Relaxed surfaces of Bi3Ni3O11 (Pn-3)

Miller indices refer to the conventional cell with roughly a = 9.0 Å. A slab's termination, or an adsorbate's site, needn't be the most stable one. Unless it was free, the lattice is the bulk crystal's, which may come from another functional.

A (100) slab (24 Bi, 24 Ni and 88 O atoms, net moment 7.3 μB), relaxed in r2SCAN with the first 74 atoms held:
136
Lattice="8.9914 0 0 0 8.9914 0 0 0 33.1672" pbc="T T F"
O 0.808 6.711 11.726
O 3.687 6.776 11.726
Bi 4.496 0 12.088
Bi 0 4.496 12.088
O 5.304 2.215 12.45
O 8.183 2.28 12.45
O 2.215 4.858 12.896
O 2.28 8.629 12.896
Ni 2.248 6.744 12.953
O 2.248 2.248 13.113
Bi 5.478 5.478 13.07
Bi 8.01 8.01 13.07
O 7.684 5.804 13.396
O 5.804 7.684 13.396
O 4.134 0.808 14.303
Ni 2.248 0.865 14.336
O 6.744 1.025 14.336
Ni 5.361 2.248 14.336
Ni 8.126 2.248 14.336
O 6.744 3.471 14.336
Ni 2.248 3.631 14.336
O 0.362 3.687 14.303
O 1.025 6.744 14.336
O 3.471 6.744 14.336
O 0.362 0.808 14.368
O 4.134 3.687 14.368
O 5.804 5.804 15.276
O 7.684 7.684 15.276
O 2.248 2.248 15.559
Bi 8.01 5.478 15.602
Bi 5.478 8.01 15.602
Ni 2.248 6.744 15.719
O 2.28 4.858 15.775
O 2.215 8.629 15.775
O 8.183 2.215 16.221
O 5.304 2.28 16.221
Bi 0 0 16.584
Bi 4.496 4.496 16.584
O 3.687 6.711 16.946
O 0.808 6.776 16.946
O 6.776 0.362 17.392
Ni 6.744 2.248 17.449
O 6.711 4.134 17.392
Bi 3.514 0.982 17.565
Bi 0.982 3.514 17.565
O 6.744 6.744 17.608
O 1.308 1.308 17.892
O 3.188 3.188 17.892
O 5.521 2.248 18.831
O 7.967 2.248 18.831
O 4.858 5.304 18.799
Ni 6.744 5.361 18.831
O 2.248 5.521 18.831
Ni 0.865 6.744 18.831
Ni 3.631 6.744 18.831
O 2.248 7.967 18.831
Ni 6.744 8.126 18.831
O 8.629 8.183 18.799
O 8.629 5.304 18.864
O 4.858 8.183 18.864
O 3.188 1.308 19.771
O 1.308 3.188 19.771
Bi 0.982 0.982 20.097
Bi 3.514 3.514 20.097
O 6.744 6.744 20.055
Ni 6.744 2.248 20.214
O 6.711 0.362 20.271
O 6.776 4.134 20.271
O 0.808 6.711 20.717
O 3.687 6.776 20.717
Bi 4.496 0 21.079
Bi 0 4.496 21.079
O 5.304 2.215 21.441
O 8.183 2.28 21.441
O 8.05 2.119 7.286
Bi 8.624 0.01 7.632
O 0.695 6.577 8.047
O 6.626 0.361 8.411
O 3.256 2.967 8.533
Bi 0.282 3.633 8.499
O 7.031 4.085 8.455
Bi 3.387 0.863 8.566
Ni 6.723 2.254 8.56
O 6.759 6.759 8.638
O 1.196 1.171 8.684
O 4.904 5.344 9.669
O 2.32 5.534 9.652
O 2.268 7.903 9.673
Ni 6.759 5.37 9.817
Ni 0.858 6.72 9.813
Ni 6.666 8.108 9.839
O 8.577 8.197 9.758
O 5.496 2.307 9.906
Ni 3.681 6.726 9.866
O 4.826 8.167 9.895
O 8.055 2.173 9.969
O 8.621 5.326 10.004
Bi 3.636 3.649 10.464
O 3.19 1.222 10.676
O 1.235 3.272 10.694
Bi 0.93 1.091 10.985
O 6.692 6.743 11.073
O 6.628 0.364 11.306
Ni 6.733 2.25 11.278
O 6.827 4.13 11.306
O 2.132 4.86 21.861
Ni 2.237 6.746 21.889
O 2.332 8.626 21.861
O 2.196 2.247 22.094
Bi 5.425 5.586 22.182
O 7.686 5.718 22.491
O 5.73 7.767 22.473
Bi 8.132 8.144 22.703
O 4.125 0.83 23.163
O 3.559 6.669 23.198
Ni 8.177 2.23 23.301
Ni 2.171 3.612 23.328
O 0.331 3.672 23.272
O 1.001 6.803 23.262
Ni 2.263 0.875 23.35
Ni 5.354 2.224 23.354
O 4.082 3.702 23.409
O 0.408 0.848 23.499
O 6.816 1.038 23.515
O 6.764 3.408 23.494
O 2.264 2.263 24.529
O 5.691 5.667 24.483
Bi 7.882 5.358 24.602
Ni 2.227 6.75 24.607
O 7.752 7.463 24.634
Bi 4.778 8.129 24.668
O 2.536 8.58 24.712
O 2.13 4.857 24.756
O 5.191 2.082 25.12
Bi 4.129 4.506 25.535
O 3.554 6.614 25.881

A (110) slab (24 Bi, 24 Ni and 88 O atoms, net moment 11.4 μB), relaxed in r2SCAN with the first 58 atoms held:
136
Lattice="8.9914 0 0 0 12.7158 0 0 0 26.9063" pbc="T T F"
O 4.134 2.184 11.237
O 4.858 8.542 11.237
O 0.362 2.138 11.283
Ni 2.248 2.201 11.3
O 8.629 8.496 11.283
Ni 6.744 8.559 11.3
O 2.215 0.316 11.45
O 6.744 2.314 11.413
O 2.248 4.044 11.413
O 6.776 6.673 11.45
O 2.248 8.672 11.413
O 6.744 10.402 11.413
Bi 0 0 12.278
Ni 5.361 3.179 12.278
Ni 8.126 3.179 12.278
Bi 0 6.358 12.278
Ni 0.865 9.537 12.278
Ni 3.631 9.537 12.278
O 2.248 2.314 13.142
O 6.744 4.044 13.142
O 2.215 6.042 13.105
O 6.744 8.672 13.142
O 2.248 10.402 13.142
O 6.776 12.4 13.105
O 0.362 4.22 13.272
Ni 2.248 4.157 13.255
O 4.134 4.174 13.318
O 4.858 10.532 13.318
Ni 6.744 10.515 13.255
O 8.629 10.578 13.272
O 8.183 1.823 13.588
O 5.304 1.869 13.634
O 0.808 8.18 13.588
O 3.687 8.226 13.634
Bi 3.514 0 13.666
Bi 5.478 6.358 13.666
O 1.308 0 14.127
O 7.684 6.358 14.127
Ni 6.744 0.978 14.479
Ni 2.248 7.336 14.479
O 2.28 4.007 15.141
O 6.711 10.365 15.141
O 5.521 0 15.456
O 7.967 0 15.456
O 3.188 1.329 15.456
Bi 0.982 1.79 15.456
Bi 4.496 3.179 15.456
Bi 8.01 4.567 15.456
O 5.804 5.029 15.456
O 1.025 6.358 15.456
O 3.471 6.358 15.456
O 5.804 7.687 15.456
Bi 8.01 8.148 15.456
Bi 4.496 9.537 15.456
Bi 0.982 10.925 15.456
O 3.188 11.387 15.456
O 6.711 2.351 15.772
O 2.28 8.709 15.772
O 1.013 1.992 7.342
O 7.978 8.35 7.342
Bi 5.211 0.104 7.466
O 3.82 2.086 7.473
Bi 3.78 6.462 7.466
O 5.172 8.444 7.473
O 1.464 6.298 7.551
O 7.528 12.656 7.551
Ni 2.326 1.142 8.217
Ni 6.665 7.5 8.217
Bi 8.381 1.546 8.748
O 6.389 4.046 8.73
Bi 0.61 7.904 8.748
O 2.603 10.404 8.73
Bi 1.001 4.589 8.937
O 3.254 4.882 8.908
O 7.909 6.294 8.917
Bi 7.99 10.947 8.937
O 5.737 11.24 8.908
O 1.082 12.652 8.917
O 3.56 0.06 9.102
O 5.834 1.352 9.052
O 5.431 6.418 9.102
O 3.158 7.71 9.052
Bi 4.543 3.121 9.233
Bi 4.448 9.479 9.233
O 2.332 2.482 9.526
O 6.66 8.84 9.526
Ni 6.658 5.346 10.042
Ni 2.333 11.704 10.042
O 1.258 6.256 10.326
O 7.734 12.614 10.326
Bi 5.634 0.056 10.931
O 5.249 4.5 10.945
O 8.143 4.519 10.919
Bi 3.358 6.414 10.931
O 0.849 10.877 10.919
O 3.742 10.858 10.945
Ni 2.265 5.402 16.419
Ni 6.726 11.76 16.419
O 7.769 6.352 16.851
O 1.223 12.709 16.851
O 3.715 4.501 17.177
O 5.277 10.858 17.177
O 0.835 4.585 17.313
O 8.157 10.942 17.313
Bi 3.403 0.007 17.473
O 4.866 2.22 17.536
O 6.821 3.985 17.549
Bi 5.588 6.365 17.473
O 4.125 8.578 17.536
O 2.17 10.343 17.549
Ni 6.739 2.159 17.625
Ni 2.253 8.517 17.625
O 8.659 2.073 17.745
O 0.333 8.431 17.745
O 6.742 0.284 17.805
O 2.249 6.641 17.805
O 2.323 2.233 17.87
O 6.669 8.591 17.87
Ni 0.921 3.194 18.614
Ni 3.713 3.27 18.573
Ni 5.279 9.628 18.573
Ni 8.07 9.552 18.614
Bi 0.114 6.253 18.66
Bi 8.877 12.611 18.66
O 6.69 2.334 19.437
O 6.834 5.904 19.379
O 2.302 8.692 19.437
O 2.157 12.262 19.379
O 2.315 3.888 19.523
Ni 6.885 4.124 19.453
O 6.677 10.246 19.523
Ni 2.106 10.482 19.453
O 5.018 3.899 19.668
O 8.696 4.104 19.652
O 3.974 10.257 19.668
O 0.296 10.461 19.652

A (111) slab (24 Bi, 24 Ni and 88 O atoms, net moment 7.9 μB), relaxed in r2SCAN:
136
Lattice="12.7158 0 0 6.3579 11.0122 0 0 0 25.5029" pbc="T T F"
O 0 0 7.247
Bi 12.845 2.116 8.213
O 15.032 5.892 8.249
O 10.302 6.06 8.249
Bi 8.126 9.842 8.213
O 12.813 10.073 8.249
Bi 17.176 10.067 8.213
Ni 5.385 0.422 8.499
O 4.567 2 8.47
O 8.7 2.955 8.47
Ni 9.658 4.453 8.499
Ni 4.03 6.137 8.499
O 5.807 6.057 8.47
O 8.868 0.172 8.821
O 2.073 3.246 8.821
O 8.133 7.594 8.821
O 11.03 3.491 9.144
O 16.893 7.807 9.144
O 10.224 10.726 9.144
Bi 6.358 3.671 9.301
O 1.416 0.75 9.369
O 11.358 0.852 9.369
O 6.299 9.41 9.369
O 6.608 1.047 9.631
O 3.96 4.766 9.631
O 13.023 5.034 9.624
O 8.505 5.2 9.631
O 10.564 8.229 9.624
O 14.561 8.761 9.624
Ni 14.837 4.839 9.746
Ni 9.488 6.756 9.746
Ni 13.822 10.43 9.746
Bi 12.716 7.341 9.874
Bi 9.442 1.802 10.153
Bi 3.197 1.935 10.153
Bi 6.435 7.276 10.153
Ni 11.785 4.198 10.675
Ni 15.904 8.107 10.675
Ni 10.459 9.719 10.675
O 12.742 2.62 10.776
O 10.893 5.896 10.777
O 14.879 6.486 10.777
O 12.375 9.643 10.777
O 8.614 9.679 10.776
O 16.791 9.725 10.776
Bi 0 0 11.04
O 5.023 2.898 11.001
O 7.695 2.901 11.001
O 6.356 5.213 11.001
O 8.261 0.127 11.297
O 2.338 3.795 11.297
O 8.475 7.09 11.297
O 4.102 0.362 11.617
O 10.351 3.372 11.617
O 4.62 7.279 11.617
O 10.553 0.88 12.078
O 1.844 1.433 12.078
O 6.677 8.699 12.078
O 12.705 4.637 12.202
O 12.716 7.341 12.21
O 10.379 8.704 12.202
O 15.064 8.684 12.202
Bi 6.334 1.633 12.342
Ni 13.68 3.072 12.303
Bi 4.605 4.711 12.342
Bi 8.135 4.669 12.342
Ni 8.536 8.641 12.303
Ni 15.931 10.311 12.303
Ni 3.143 0.701 13.2
Ni 10.537 2.371 13.2
Bi 10.939 6.344 13.161
Bi 14.469 6.301 13.161
Ni 5.393 7.94 13.2
Bi 12.74 9.379 13.161
O 4.01 2.328 13.301
O 8.695 2.309 13.301
O 6.358 3.671 13.293
O 6.369 6.376 13.301
O 12.396 2.313 13.425
O 17.23 9.579 13.425
O 8.521 10.132 13.425
O 14.453 3.734 13.886
O 8.722 7.641 13.886
O 14.972 10.65 13.886
O 10.598 3.922 14.206
O 16.736 7.218 14.206
O 10.813 10.885 14.206
Bi 0 0 14.463
O 12.718 5.799 14.502
O 11.379 8.111 14.502
O 14.051 8.114 14.502
O 2.282 1.287 14.727
O 10.46 1.333 14.727
O 6.699 1.369 14.726
O 4.194 4.527 14.726
O 8.181 5.116 14.726
O 6.331 8.392 14.727
Ni 8.615 1.293 14.828
Ni 3.17 2.905 14.828
Ni 7.289 6.814 14.828
Bi 12.639 3.736 15.35
Bi 15.877 9.078 15.35
Bi 9.632 9.211 15.35
Bi 6.358 3.671 15.629
Ni 5.252 0.583 15.757
Ni 9.586 4.257 15.757
Ni 4.237 6.173 15.757
O 4.513 2.251 15.879
O 8.51 2.783 15.879
O 10.568 5.813 15.872
O 6.051 5.978 15.879
O 15.114 6.246 15.872
O 12.465 9.966 15.872
O 12.774 1.602 16.134
O 7.716 10.161 16.134
O 17.657 10.262 16.134
Bi 12.716 7.341 16.201
O 8.85 0.286 16.359
O 2.181 3.205 16.359
O 8.043 7.521 16.359
O 10.941 3.418 16.682
O 17.001 7.766 16.682
O 10.206 10.84 16.682
Ni 15.043 4.875 17.004
O 13.267 4.955 17.033
Ni 9.416 6.559 17.004
O 10.374 8.057 17.033
O 14.507 9.012 17.033
Ni 13.688 10.59 17.004
Bi 1.897 0.946 17.29
O 6.261 0.94 17.254
Bi 10.948 1.17 17.29
O 8.772 4.952 17.254
O 4.041 5.121 17.254
Bi 6.228 8.896 17.29
O 0 0 18.256
